Relaxed structures from a DFT study of interstitial O near the interface of amorphous Al2O3 on amorphous InGaZnO4

They can include metastable forms and reference structures, such as a clean host or a free molecule. Learned potentials proposed many of the starting structures, and made any amorphous part.

A periodic cell (Al52Ga20In20O159Zn20, charge +1, net moment 1 μB), relaxed in HSE06:
271
Lattice="11 0 0 0 11 0 0 0 25.6374" pbc="T T T"
O 7.572 9.468 0.227
O 0.261 9.915 0.238
Ga 8.306 3.759 0.305
In 2.587 3.954 0.499
O 5.694 7.2 0.648
Zn 6.921 0.237 0.657
Zn 3.541 0.553 0.671
In 9.405 9.079 1.041
Ga 5.687 5.315 1.066
O 8.986 5.33 1.083
In 10.957 6.136 1.146
In 3.575 7.52 1.068
O 1.392 7.717 1.128
O 5.842 3.231 1.174
O 3.836 5.399 1.301
O 9.09 2.683 1.606
Zn -0.001 2.896 1.62
O 3.341 9.831 1.609
O 0.404 0.965 1.731
O 3.075 2.21 1.654
Zn 1.463 9.653 1.82
O 0.932 4.482 2.191
O 5.837 0.299 2.347
O 9.668 7.545 2.515
O 8.809 10.58 2.468
Ga 5.81 2.123 2.569
O 6.378 5.57 2.857
Zn 8.447 5.817 2.929
Ga 10.373 0.296 3.076
O 4.282 7.707 3.078
Ga 2.855 2.016 3.449
Zn 8.864 2.865 3.505
O 0.422 9.735 3.494
In 4.262 9.884 3.488
O 1.065 6.708 3.738
O 7.162 2.092 3.83
O 4.609 2.677 3.896
Ga 10.758 7.987 3.939
Zn 4.994 4.685 3.967
Ga 1.361 4.866 3.979
In 7.368 10.916 4.097
O 2.926 0.366 4.203
O 9.337 4.553 4.245
Zn 2.881 7.117 4.269
In 6.009 7.332 4.271
O 1.65 3.008 4.364
O 6.023 9.388 4.416
O 10.126 1.462 4.479
O 3.224 5.184 4.598
O 7.901 6.899 4.954
O 2.967 8.826 5.144
Zn 1.601 10.172 5.052
Ga 5.747 2.428 5.487
O 6.18 4.24 5.537
O 8.746 10.073 5.45
Zn 0.176 2.942 5.678
O 10.64 8.145 5.737
O 6.586 0.887 5.928
O 0.889 4.905 5.921
In 8.268 5.011 5.919
O 5.078 6.838 6.129
In 9.774 0.528 6.441
In 2.826 4.074 6.417
In 8.647 8.228 6.495
O 4.197 2.384 6.624
Zn 0.297 6.56 6.689
O 0.805 10.733 6.746
In 3.874 8.285 6.935
Zn 2.815 0.935 7.085
O 9.804 2.581 7.056
O 1.57 2.528 7.194
Zn 5.699 5.383 7.346
O 9.405 6.319 7.295
O 4.186 10.383 7.3
O 1.722 7.704 7.62
In 6.395 10.823 7.645
O 7.071 8.825 7.731
O 7.497 4.424 7.77
Ga 0.801 9.312 7.942
O 8.472 0.418 8.117
O 4.033 4.539 8.098
In 8.136 2.552 8.493
Ga 4.455 2.68 8.572
O 6.131 1.873 8.665
In 0.28 2.991 8.786
O 10.159 9.061 8.767
Zn 8.68 5.533 8.947
O 4.239 8.297 9.023
O 3.38 1.129 9.109
Ga 3.921 10.185 9.195
O 5.966 6.086 9.281
O 2.001 9.749 9.357
O 0.013 1.125 9.641
O 9.489 3.802 9.636
Zn 2.163 7.609 9.585
In 6.353 8.129 9.554
O 5.748 10.339 9.797
In 9.436 10.874 9.927
O 1.661 3.879 10.042
Zn 1.729 0.509 10.138
Ga 4.542 5.276 10.121
O 8.314 7.088 10.141
Ga 9.977 7.933 10.349
O 4.513 3.413 10.362
O 0.432 6.866 10.418
Zn 6.208 1.208 10.544
O 8.155 1.454 10.56
O 3.146 6.417 10.702
Ga 2.903 3.028 11.202
O 9.858 9.463 11.418
In 1.137 5.265 11.599
Zn 7.239 5.949 11.588
O 2.276 1.401 11.731
In 9.2 2.806 11.686
O 3.441 9.349 11.796
O 5.318 5.824 11.886
Ga 4.243 7.462 11.887
O 5.933 8.398 11.991
O 5.302 1.213 12.209
O 10.996 3.433 12.35
O 8.11 4.434 12.333
Zn 5.037 10.33 12.333
O 2.783 4.241 12.554
O 8.591 7.079 12.729
O 10.226 0.831 12.808
Ga 0.979 1.448 12.996
Ga 10.558 9.913 13.136
Ga 2.42 9.073 13.323
Zn 4.341 4.883 13.418
O 0.672 8.346 13.391
O 3.414 7.367 13.498
O 0.431 5.602 13.557
O 8.325 8.03 13.565
Ga 5.958 2.021 13.686
O 7.822 2.151 13.741
Ga 6.479 8.439 13.805
O 1.394 10.714 13.829
O 5.895 3.832 13.979
Al 7.756 4.061 14.028
Al 0.056 3.983 14.138
O 6.152 10.201 14.093
O 0.992 2.502 14.417
Al 0.592 6.994 14.551
O 9.559 10.061 14.667
In 9.263 1.138 14.912
O 9.412 3.762 14.862
O 7.472 5.595 15.015
O 3.113 9.253 15.092
Al 3.638 7.489 15.34
O 5.71 7.597 15.282
O 5.299 1.475 15.366
O 4.136 5.678 15.355
O 1.956 6.743 15.609
O 10.188 7.218 15.572
Al 1.903 10.419 15.639
Al 6.128 10.942 15.7
Al 5.836 5.682 15.84
O 3.064 3.405 15.868
Al 9.839 8.949 16.001
Al 1.417 2.524 16.142
O 0.648 4.281 16.052
Al 2.44 5.058 16.079
Al 8.629 6.493 16.078
O 7.758 0.338 16.249
O 2.221 0.972 16.304
Al 4.59 2.765 16.436
O 8.201 8.259 16.373
O 0.479 9.608 16.384
O 10.527 1.89 16.522
Al 9.815 3.585 16.704
O 5.761 4.095 16.779
O 5.516 9.736 16.818
Al 6.535 8.23 16.964
O 8.925 5.14 17.201
O 8.079 2.8 17.275
O 3.904 7.656 17.288
O 6.677 6.391 17.364
Al 7.286 4.314 17.645
O 2.72 10.154 17.713
Al 7.871 1.147 17.817
O 2.477 5.232 17.846
O 4.286 1.917 17.936
Al 4.173 9.292 17.867
O 1.54 2.586 18.066
Al 0.975 9.573 18.108
Al 2.623 1.028 18.158
Al 2.72 6.871 18.375
O 10.327 3.527 18.518
O 1.368 7.94 18.593
O 10.202 9.098 18.615
O 6.462 0.524 18.674
Al 10.875 1.791 18.65
Al 1.149 4.309 18.677
O 6.732 8.487 18.735
O 0.866 0.214 18.831
O 9.312 0.811 18.769
O 0.116 5.75 18.94
Al 9.457 5.053 19.247
Al 7.203 6.776 19.168
O 7.464 4.743 19.347
O 8.938 6.831 19.341
Al 10.689 7.445 19.311
Al 5.096 1.5 19.493
O 4.541 9.333 19.645
Al 9.473 10.306 19.678
Al 6.366 9.961 19.819
O 3.329 0.874 19.897
O 3.471 6.724 19.962
O 0.453 1.927 20.447
O 1.895 4.239 20.358
O 5.95 6.383 20.366
O 5.974 2.799 20.464
O 7.982 10.174 20.52
Al 0.965 0.209 20.728
Al 6.145 4.619 20.809
Al 4.847 7.759 20.759
O 5.553 0.348 20.901
O 2.045 9.759 20.858
O 9.762 4.705 20.968
O 0.088 7.48 21.038
Al 3.74 10.455 20.963
Al 2.952 5.474 21.085
O 10.43 10.398 21.105
Al 1.304 2.998 21.488
O 6.199 8.782 21.465
O 4.378 4.573 21.661
Al 6.592 1.659 21.826
Al 0.053 5.781 21.83
Al 1.648 8.179 21.787
O 3.608 8.26 22.008
Al 7.588 9.619 22.148
O 1.823 6.291 22.162
O 8.252 2.348 22.258
O 7.179 4.856 22.318
Al 8.86 4.198 22.409
O 0.992 0.487 22.539
O 2.693 2.456 22.512
O 0.453 3.989 22.642
O 3.854 10.931 22.768
Al 4.143 3.361 22.929
Al 10.602 10.252 22.884
O 6.99 0.109 23.014
O 9.056 9.08 22.998
O 5.602 2.384 23.138
O 9.784 5.935 23.108
Al 2.461 0.855 23.314
O 0.763 8.873 23.285
O 5.033 6.47 23.604
Al 4.145 7.934 23.636
Al 6.575 5.77 23.718
Al 5.345 10.849 23.732
Al 9.281 7.465 23.764
Al 8.695 1.725 23.872
O 9.989 0.536 24.189
O 9.315 3.541 24.204
O 7.582 7.171 24.194
O 5.363 9.143 24.246
Al 0.103 3.932 24.33
O 4.064 3.478 24.693
O 2.831 8.064 24.772
O 2.136 0.531 24.97
Al 5.715 2.646 25.028
Al 1.042 8.404 25.015
O 6.695 4.624 25.11
O 5.195 0.814 25.232
O 7.5 1.964 25.183
O 1.005 5.128 25.226
O 10.272 7.665 25.227
Al 6.552 8.225 25.189
O 0.578 2.571 25.336
Al 0.431 0.747 25.498

A periodic cell (Al52Ga20In20O159Zn20, charge +1, net moment 1 μB), relaxed in HSE06:
271
Lattice="11 0 0 0 11 0 0 0 25.6374" pbc="T T T"
O 7.575 9.468 0.227
O 0.264 9.919 0.244
Ga 8.312 3.757 0.298
In 2.591 3.956 0.496
O 5.699 7.198 0.647
Zn 6.93 0.234 0.674
Zn 3.543 0.557 0.681
In 9.408 9.086 1.038
Ga 5.692 5.313 1.06
O 8.993 5.331 1.067
In 10.962 6.142 1.141
In 3.582 7.522 1.069
O 1.399 7.722 1.131
O 5.843 3.235 1.172
O 3.842 5.399 1.302
O 9.092 2.686 1.605
Zn 0.001 2.903 1.619
O 3.338 9.843 1.623
O 0.403 0.973 1.732
O 3.072 2.215 1.657
Zn 1.462 9.657 1.825
O 0.929 4.491 2.185
O 5.835 0.306 2.356
O 9.656 7.549 2.51
O 8.793 10.593 2.457
Ga 5.804 2.131 2.567
O 6.384 5.578 2.85
Zn 8.446 5.821 2.905
Ga 10.359 0.308 3.067
O 4.284 7.715 3.072
Ga 2.849 2.029 3.451
Zn 8.858 2.878 3.501
O 0.402 9.744 3.484
In 4.248 9.894 3.504
O 1.055 6.723 3.73
O 7.154 2.112 3.829
O 4.603 2.694 3.886
Ga 10.743 7.994 3.935
Zn 4.985 4.701 3.951
Ga 1.348 4.881 3.969
In 7.357 10.929 4.096
O 2.916 0.385 4.225
O 9.335 4.57 4.231
Zn 2.877 7.125 4.258
In 6.014 7.347 4.254
O 1.638 3.022 4.357
O 6.013 9.401 4.424
O 10.114 1.473 4.471
O 3.213 5.193 4.578
O 7.897 6.926 4.962
Zn 1.577 10.173 5.04
O 2.95 8.836 5.126
O 8.735 10.085 5.448
Ga 5.745 2.448 5.475
O 6.169 4.264 5.528
Zn 0.162 2.958 5.665
O 10.638 8.17 5.731
O 6.58 0.905 5.92
O 0.876 4.925 5.907
In 8.271 5.037 5.905
O 5.051 6.853 6.091
In 9.765 0.54 6.433
In 2.811 4.091 6.394
In 8.645 8.25 6.508
O 4.18 2.402 6.588
Zn 0.298 6.584 6.679
O 0.798 10.755 6.734
In 3.868 8.299 6.918
Zn 2.797 0.953 7.018
O 9.802 2.589 7.047
O 1.556 2.549 7.175
Zn 5.684 5.394 7.3
O 9.411 6.34 7.284
O 4.169 10.402 7.251
O 1.721 7.728 7.608
In 6.383 10.852 7.643
O 7.511 4.433 7.746
O 7.072 8.859 7.752
Ga 0.797 9.334 7.93
O 8.466 0.434 8.113
O 4.011 4.546 8.081
In 8.139 2.57 8.476
Ga 4.427 2.696 8.533
O 6.123 1.927 8.616
O 10.148 9.074 8.737
In 0.279 2.996 8.774
Zn 8.681 5.535 8.924
O 4.213 8.336 9.012
O 3.343 1.163 9.056
Ga 3.895 10.231 9.136
O 5.937 6.12 9.172
O 1.986 9.783 9.351
O 10.993 1.141 9.648
O 9.499 3.815 9.633
Zn 2.175 7.633 9.571
In 6.348 8.14 9.557
O 5.684 10.443 9.762
In 9.415 10.887 9.924
O 1.675 3.86 10.041
Zn 1.723 0.555 10.117
Ga 4.583 5.273 10.081
O 8.345 7.056 10.132
O 4.527 3.405 10.341
Ga 9.986 7.93 10.301
O 0.448 6.869 10.379
Zn 6.169 1.31 10.504
O 8.134 1.482 10.545
O 3.154 6.419 10.699
Ga 2.936 3.043 11.222
O 9.861 9.45 11.387
In 1.132 5.246 11.547
Zn 7.318 5.995 11.607
O 2.289 1.41 11.731
In 9.182 2.825 11.677
O 5.95 8.441 11.712
O 5.383 5.816 11.789
Ga 4.282 7.494 11.753
O 3.418 9.311 11.811
O 5.313 1.202 12.191
Zn 5.151 10.3 12.161
O 0.013 3.37 12.34
O 8.15 4.462 12.373
O 2.823 4.298 12.546
O 10.223 0.805 12.786
O 8.453 7.212 12.816
Ga 0.943 1.51 12.953
Ga 10.571 9.909 13.085
O 0.777 8.354 13.301
Ga 2.428 9.281 13.323
Zn 4.433 4.922 13.384
O 0.369 5.594 13.463
O 4.239 7.513 13.593
Ga 5.96 1.991 13.68
O 7.833 2.13 13.739
O 7.919 7.938 13.739
Ga 6.02 8.276 13.814
O 5.906 3.798 13.949
O 1.378 10.76 13.868
Al 0.056 3.987 14.138
Al 7.751 4.048 14.051
O 5.986 10.089 14.078
O 1.01 2.513 14.405
Al 0.598 6.991 14.435
O 9.557 9.997 14.603
In 9.264 1.091 14.896
O 9.415 3.771 14.862
O 7.447 5.544 15.087
O 3.057 9.196 15.077
O 5.312 1.445 15.363
O 4.165 5.644 15.386
O 2.025 6.698 15.381
Al 3.708 7.471 15.4
O 10.197 7.202 15.453
O 5.749 7.56 15.552
Al 1.895 10.39 15.716
Al 6.101 10.877 15.664
O 3.078 3.381 15.873
Al 9.836 8.909 15.945
O 0.665 4.293 16.01
Al 2.464 5.042 16.035
Al 5.836 5.691 15.962
Al 1.425 2.522 16.128
Al 8.67 6.458 16.054
O 7.744 0.297 16.22
O 2.214 0.965 16.313
Al 4.606 2.741 16.44
O 0.438 9.586 16.411
O 10.524 1.88 16.494
O 8.289 8.196 16.499
Al 9.8 3.566 16.7
O 5.761 4.066 16.828
O 5.532 9.729 16.873
Al 6.607 8.223 17.043
O 8.961 5.139 17.218
O 8.082 2.795 17.263
O 3.828 7.651 17.307
O 6.7 6.324 17.491
Al 7.302 4.325 17.675
O 2.695 10.123 17.675
Al 7.868 1.131 17.791
O 2.441 5.25 17.803
O 4.285 1.885 17.936
Al 4.162 9.277 17.881
O 1.539 2.583 18.058
Al 0.938 9.553 18.143
Al 2.617 1.021 18.159
Al 2.696 6.854 18.413
O 10.336 3.515 18.513
O 1.351 7.924 18.619
O 6.48 0.52 18.69
Al 10.88 1.783 18.657
Al 1.156 4.301 18.677
O 10.211 9.09 18.706
O 0.876 0.21 18.835
O 9.315 0.8 18.751
O 6.761 8.472 18.8
O 0.13 5.735 18.991
Al 7.229 6.753 19.228
Al 9.471 5.025 19.283
O 7.507 4.689 19.397
O 8.954 6.8 19.417
Al 10.681 7.432 19.366
Al 5.098 1.481 19.495
O 4.54 9.313 19.651
Al 9.462 10.32 19.708
Al 6.369 9.958 19.841
O 3.327 0.845 19.895
O 3.488 6.7 19.973
O 1.929 4.221 20.35
O 0.463 1.925 20.449
O 5.963 6.356 20.403
O 5.966 2.776 20.477
O 7.976 10.2 20.555
Al 0.97 0.206 20.739
Al 6.16 4.589 20.825
Al 4.862 7.742 20.771
O 5.544 0.328 20.91
O 2.038 9.746 20.864
O 9.792 4.665 20.999
Al 3.738 10.432 20.976
Al 2.97 5.455 21.101
O 0.092 7.468 21.086
O 10.425 10.423 21.128
Al 1.325 2.99 21.488
O 6.206 8.771 21.482
O 4.394 4.557 21.677
Al 6.594 1.636 21.83
Al 1.654 8.17 21.806
Al 0.072 5.76 21.858
O 3.616 8.264 22.009
O 1.846 6.282 22.171
Al 7.592 9.611 22.17
O 8.252 2.329 22.262
O 7.187 4.836 22.333
Al 8.859 4.172 22.419
O 1.002 0.486 22.549
O 2.712 2.436 22.507
O 0.505 3.989 22.654
O 3.856 10.916 22.781
Al 4.154 3.343 22.934
Al 10.609 10.254 22.898
O 6.992 0.1 23.03
O 9.066 9.073 23.009
O 5.608 2.361 23.147
O 9.801 5.916 23.132
Al 2.47 0.848 23.323
O 0.776 8.878 23.298
O 5.04 6.472 23.602
Al 4.152 7.936 23.639
Al 6.581 5.768 23.718
Al 5.348 10.847 23.747
Al 9.293 7.455 23.768
Al 8.694 1.71 23.876
O 9.994 0.532 24.199
O 9.327 3.524 24.198
O 7.59 7.168 24.192
Al 0.112 3.936 24.331
O 5.369 9.141 24.254
O 4.071 3.471 24.695
O 2.839 8.066 24.776
O 2.141 0.531 24.979
Al 5.719 2.637 25.034
Al 1.05 8.409 25.023
O 6.702 4.623 25.109
O 5.199 0.809 25.246
O 7.505 1.962 25.189
O 1.014 5.134 25.226
O 10.281 7.668 25.231
Al 6.56 8.221 25.19
O 0.587 2.577 25.34
Al 0.436 0.752 25.503

A periodic cell (Al52Ga20In20O159Zn20), relaxed in HSE06:
271
Lattice="11 0 0 0 11 0 0 0 25.6374" pbc="T T T"
O 7.592 9.475 0.211
O 0.276 9.92 0.213
Ga 8.315 3.764 0.299
In 2.597 3.972 0.481
O 5.708 7.2 0.623
Zn 6.948 0.243 0.663
Zn 3.557 0.568 0.658
O 8.998 5.345 1.048
In 9.424 9.092 1.04
Ga 5.701 5.323 1.068
In 10.975 6.146 1.141
In 3.591 7.533 1.058
O 1.406 7.728 1.1
O 5.863 3.245 1.171
O 3.849 5.412 1.285
O 3.075 2.233 1.615
O 9.091 2.708 1.619
Zn 0.003 2.893 1.61
O 3.371 9.818 1.554
O 0.403 0.966 1.714
Zn 1.489 9.674 1.792
O 0.935 4.48 2.172
O 5.85 0.325 2.323
O 8.82 10.597 2.449
O 9.673 7.542 2.499
Ga 5.854 2.143 2.576
O 6.399 5.592 2.857
Zn 8.45 5.817 2.894
Ga 10.382 0.307 3.082
O 4.319 7.716 3.066
Ga 2.877 2.045 3.413
O 0.434 9.736 3.449
In 4.324 9.894 3.427
Zn 8.895 2.882 3.537
O 1.102 6.723 3.664
O 7.194 2.1 3.836
O 4.622 2.705 3.871
Ga 10.781 7.982 3.913
Zn 5.017 4.712 3.98
Ga 1.376 4.882 3.955
O 2.966 0.36 4.069
In 7.401 10.948 4.124
O 9.302 4.603 4.242
O 1.672 3.017 4.348
Zn 2.907 7.137 4.26
In 6.037 7.362 4.317
O 6.065 9.406 4.369
O 10.148 1.474 4.482
O 3.233 5.2 4.578
O 7.912 6.985 5.049
Zn 1.67 10.191 4.952
O 3.003 8.829 5.147
O 8.789 10.122 5.441
Ga 5.688 2.437 5.503
O 6.16 4.24 5.557
Zn 0.174 2.935 5.66
O 10.694 8.147 5.695
O 6.45 0.853 5.882
O 0.869 4.932 5.861
In 8.276 5.101 5.937
O 5.045 6.855 6.136
In 2.806 4.101 6.394
In 9.839 0.487 6.532
O 4.131 2.382 6.616
In 8.743 8.344 6.617
O 0.998 10.839 6.645
Zn 0.299 6.571 6.685
O 9.793 2.589 7.041
In 3.844 8.288 6.977
Zn 2.725 0.951 7.101
O 1.535 2.616 7.197
O 4.161 10.385 7.335
Zn 5.668 5.402 7.354
O 9.437 6.369 7.351
O 1.694 7.706 7.645
In 6.313 10.845 7.646
O 7.49 4.507 7.771
O 7.065 8.867 7.816
Ga 0.823 9.366 7.804
O 8.324 0.544 8.05
O 3.986 4.545 8.091
O 10.043 9.475 8.143
In 8.082 2.616 8.45
Ga 4.376 2.691 8.578
O 6.069 1.932 8.665
In 0.234 3.048 8.766
Zn 8.669 5.596 8.984
O 3.295 1.144 9.112
O 4.179 8.329 9.069
Ga 3.856 10.211 9.227
O 5.86 6.12 9.251
O 1.916 9.751 9.328
O 10.949 1.155 9.513
O 9.435 3.837 9.626
In 6.277 8.14 9.598
Zn 2.005 7.672 9.656
In 9.393 10.857 9.734
O 5.676 10.386 9.846
O 1.618 3.882 10.05
Zn 1.599 0.492 10.13
Ga 4.468 5.291 10.111
O 8.211 7.013 10.29
O 4.44 3.425 10.369
Zn 6.205 1.244 10.531
O 0.281 6.845 10.534
O 8.159 1.447 10.56
O 3.048 6.43 10.699
Ga 9.775 7.74 10.981
O 10.162 9.552 11.128
Ga 2.837 2.995 11.205
In 9.151 2.873 11.631
In 1.127 5.247 11.615
O 2.186 1.373 11.705
Zn 7.188 6.028 11.784
O 3.424 9.347 11.789
O 5.247 5.83 11.89
Ga 4.171 7.469 11.883
O 5.897 8.384 11.953
O 5.318 1.177 12.213
Zn 5.102 10.28 12.244
O 10.909 3.487 12.345
O 8.103 4.493 12.392
O 2.751 4.199 12.572
O 8.93 8.225 12.634
O 10.289 0.657 12.928
Ga 1.048 1.264 13.115
Ga 10.288 9.723 13.082
Zn 4.332 4.825 13.406
O 8.097 7.353 13.408
O 0.683 8.425 13.411
Ga 2.454 9.14 13.368
O 3.359 7.373 13.501
O 0.434 5.625 13.574
Ga 5.981 1.97 13.685
O 7.854 2.129 13.751
Ga 6.555 8.356 13.783
O 5.886 3.776 13.962
O 1.696 10.767 13.973
Al 0.038 3.982 14.113
Al 7.751 4.018 14.06
O 6.26 10.124 14.071
O 0.959 2.49 14.4
Al 0.642 7.031 14.542
O 9.501 9.963 14.736
In 9.308 1.066 14.908
O 9.416 3.791 14.883
O 7.435 5.502 15.086
O 3.208 9.207 15.161
O 4.125 5.647 15.335
Al 3.66 7.461 15.334
O 5.725 7.549 15.281
O 5.313 1.41 15.361
O 1.97 6.739 15.633
O 10.235 7.214 15.564
Al 2.029 10.398 15.728
Al 6.175 10.883 15.671
O 3.068 3.384 15.858
Al 5.806 5.655 15.871
Al 8.683 6.449 15.979
Al 1.413 2.518 16.131
O 0.661 4.267 16.059
Al 2.439 5.041 16.076
Al 9.871 8.913 16.09
O 7.777 0.341 16.254
O 2.24 0.989 16.357
Al 4.591 2.72 16.419
O 8.217 8.167 16.392
O 0.53 9.599 16.388
O 10.531 1.883 16.53
Al 9.808 3.583 16.704
O 5.741 4.055 16.783
O 5.56 9.701 16.813
Al 6.546 8.169 16.961
O 8.936 5.161 17.204
O 8.08 2.82 17.276
O 3.932 7.626 17.305
O 6.605 6.339 17.418
Al 7.277 4.346 17.625
O 2.748 10.143 17.703
Al 7.875 1.163 17.808
O 2.486 5.221 17.846
Al 4.203 9.27 17.846
O 4.295 1.907 17.943
O 1.541 2.591 18.081
Al 0.998 9.566 18.106
Al 2.633 1.046 18.174
Al 2.729 6.861 18.371
O 10.326 3.525 18.517
Al 10.881 1.79 18.637
O 1.377 7.937 18.604
O 10.193 9.087 18.561
O 6.476 0.521 18.672
Al 1.148 4.308 18.667
O 6.746 8.469 18.734
O 0.877 0.204 18.828
O 9.318 0.811 18.761
O 0.117 5.749 18.927
Al 9.455 5.05 19.236
Al 7.207 6.76 19.173
O 7.475 4.732 19.347
Al 10.688 7.436 19.302
O 8.942 6.828 19.367
Al 5.111 1.491 19.491
O 4.555 9.328 19.632
Al 9.481 10.3 19.654
Al 6.38 9.951 19.803
O 3.334 0.87 19.907
O 3.479 6.719 19.963
O 0.456 1.919 20.443
O 1.893 4.243 20.355
O 5.958 6.373 20.377
O 5.985 2.79 20.462
O 7.996 10.166 20.507
Al 0.977 0.203 20.717
Al 4.859 7.754 20.749
Al 6.158 4.61 20.802
O 2.055 9.753 20.845
O 5.564 0.338 20.895
O 9.775 4.699 20.96
O 0.099 7.478 21.026
Al 3.753 10.44 20.959
Al 2.961 5.468 21.08
O 10.445 10.378 21.08
Al 1.308 2.995 21.479
O 6.21 8.778 21.456
O 4.384 4.559 21.649
Al 6.604 1.651 21.818
Al 0.064 5.778 21.819
Al 1.659 8.175 21.774
O 3.623 8.273 21.994
Al 7.597 9.616 22.136
O 8.263 2.343 22.245
O 1.835 6.293 22.154
O 7.189 4.849 22.311
Al 8.869 4.195 22.398
O 1 0.475 22.527
O 2.698 2.451 22.503
O 0.465 3.989 22.635
O 3.864 10.93 22.763
Al 4.153 3.351 22.918
Al 10.609 10.246 22.867
O 7.003 0.107 23.003
O 9.067 9.079 22.983
O 5.614 2.377 23.129
O 9.797 5.936 23.098
Al 2.468 0.851 23.302
O 0.772 8.869 23.268
O 5.043 6.473 23.572
Al 4.161 7.939 23.622
Al 6.583 5.771 23.706
Al 5.359 10.855 23.727
Al 9.293 7.465 23.756
Al 8.706 1.728 23.861
O 9.995 0.535 24.169
O 9.32 3.544 24.187
O 7.592 7.173 24.176
O 5.38 9.147 24.234
Al 0.106 3.939 24.321
O 4.079 3.485 24.679
O 2.844 8.063 24.749
O 2.145 0.542 24.959
Al 5.729 2.655 25.024
Al 1.055 8.406 24.999
O 6.702 4.625 25.095
O 5.211 0.823 25.221
O 7.517 1.969 25.176
O 1.015 5.135 25.21
O 10.282 7.673 25.216
Al 6.571 8.232 25.178
O 0.57 2.574 25.321
Al 0.438 0.751 25.486
